Relaxed surfaces of FeCuS2 (P-4m2)

Miller indices refer to the conventional cell with roughly a = 3.7 Å, c = 5.2 Å. A slab's termination, or an adsorbate's site, needn't be the most stable one. Unless it was free, the lattice is the bulk crystal's, which may come from another functional.

A (001) slab (4 Cu, 4 Fe and 8 S atoms), relaxed in r2SCAN:
16
Lattice="5.2603 0 0 -0.0002 5.2603 0 0 0 24.531" pbc="T T F"
S 1.259 1.371 8.342
S 4.001 3.889 8.342
Cu 2.63 0 9.411
Fe 0 0 9.588
Fe 2.63 2.63 9.588
S 3.978 1.348 10.944
S 1.282 3.913 10.944
Cu 2.63 0 12.18
Cu 0 2.63 12.356
S 1.347 1.282 13.592
S 3.913 3.978 13.592
Fe 0 0 14.948
Fe 2.63 2.63 14.947
Cu 0 2.63 15.125
S 3.889 1.259 16.193
S 1.371 4.001 16.193

A (001) slab with CO added as an adsorbate (1 C, 8 Cu, 8 Fe, 1 O and 16 S atoms), relaxed in r2SCAN with the first 18 atoms held:
34
Lattice="5.2601 5.2603 0 -5.2604 5.2603 0 0 0 24.531" pbc="T T F"
S 1.259 1.371 7.092
S -1.259 3.889 7.092
S 1.259 6.632 7.092
S -1.259 9.149 7.092
Cu -2.63 5.26 8.161
Cu 2.63 5.26 8.161
Fe 0 0 8.338
Fe -2.63 2.63 8.338
Fe 2.63 2.63 8.338
Fe 0 5.26 8.338
S -1.283 1.348 9.694
S 1.282 3.913 9.694
S -1.283 6.608 9.694
S 1.282 9.173 9.694
Cu -2.63 5.26 10.93
Cu 2.63 5.26 10.93
Cu 0 2.63 11.106
Cu 0 7.89 11.106
S 3.861 3.925 12.263
S 1.428 6.629 12.253
S -1.342 4.019 12.396
S -3.942 6.497 12.384
Fe 2.654 7.86 13.645
Fe 2.598 2.686 13.659
Fe -0.056 10.36 13.655
Cu 0.076 2.441 13.917
Cu 0.12 7.251 13.947
Fe -0.758 4.82 14.465
S 1.307 4.066 14.848
S 3.847 6.386 14.892
S 1.212 9.033 14.909
S -1.577 6.781 15.213
C -1.31 4.073 16.304
O -1.473 3.794 17.386

A (001) slab (8 Cu, 8 Fe and 16 S atoms), relaxed in r2SCAN with the first 18 atoms held:
32
Lattice="5.2601 5.2603 0 -5.2604 5.2603 0 0 0 24.531" pbc="T T F"
S 1.259 1.371 7.092
S -1.259 3.889 7.092
S 1.259 6.632 7.092
S -1.259 9.149 7.092
Cu -2.63 5.26 8.161
Cu 2.63 5.26 8.161
Fe 0 0 8.338
Fe -2.63 2.63 8.338
Fe 2.63 2.63 8.338
Fe 0 5.26 8.338
S -1.283 1.348 9.694
S 1.282 3.913 9.694
S -1.283 6.608 9.694
S 1.282 9.173 9.694
Cu -2.63 5.26 10.93
Cu 2.63 5.26 10.93
Cu 0 2.63 11.106
Cu 0 7.89 11.106
S -1.348 3.978 12.342
S 3.912 3.978 12.342
S -3.913 6.542 12.342
S 1.348 6.543 12.342
Fe -2.629 2.629 13.698
Fe 0.001 5.259 13.697
Fe -2.629 7.89 13.697
Fe 0 10.519 13.697
Cu 0.001 2.628 13.874
Cu 0.002 7.89 13.874
S -3.887 4.002 14.943
S 1.371 4 14.943
S -1.369 6.52 14.943
S 3.889 6.517 14.943

A (001) slab (8 Cu, 8 Fe and 16 S atoms), relaxed in HSE06+D4 with the first 18 atoms held:
32
Lattice="5.2601 5.2603 0 -5.2604 5.2603 0 0 0 24.531" pbc="T T F"
S 1.259 1.371 7.092
S -1.259 3.889 7.092
S 1.259 6.632 7.092
S -1.259 9.149 7.092
Cu -2.63 5.26 8.161
Cu 2.63 5.26 8.161
Fe 0 0 8.338
Fe -2.63 2.63 8.338
Fe 2.63 2.63 8.338
Fe 0 5.26 8.338
S -1.283 1.348 9.694
S 1.282 3.913 9.694
S -1.283 6.608 9.694
S 1.282 9.173 9.694
Cu -2.63 5.26 10.93
Cu 2.63 5.26 10.93
Cu 0 2.63 11.106
Cu 0 7.89 11.106
S -1.347 3.978 12.352
S 3.913 3.978 12.352
S -3.913 6.543 12.352
S 1.347 6.543 12.352
Fe 0 0 13.703
Fe -2.63 2.63 13.702
Fe 2.63 2.63 13.702
Fe 0 5.26 13.703
Cu 0 2.63 13.876
Cu 0 7.89 13.876
S -3.879 4.011 14.957
S 1.381 4.011 14.957
S -1.382 6.509 14.957
S 3.878 6.509 14.957
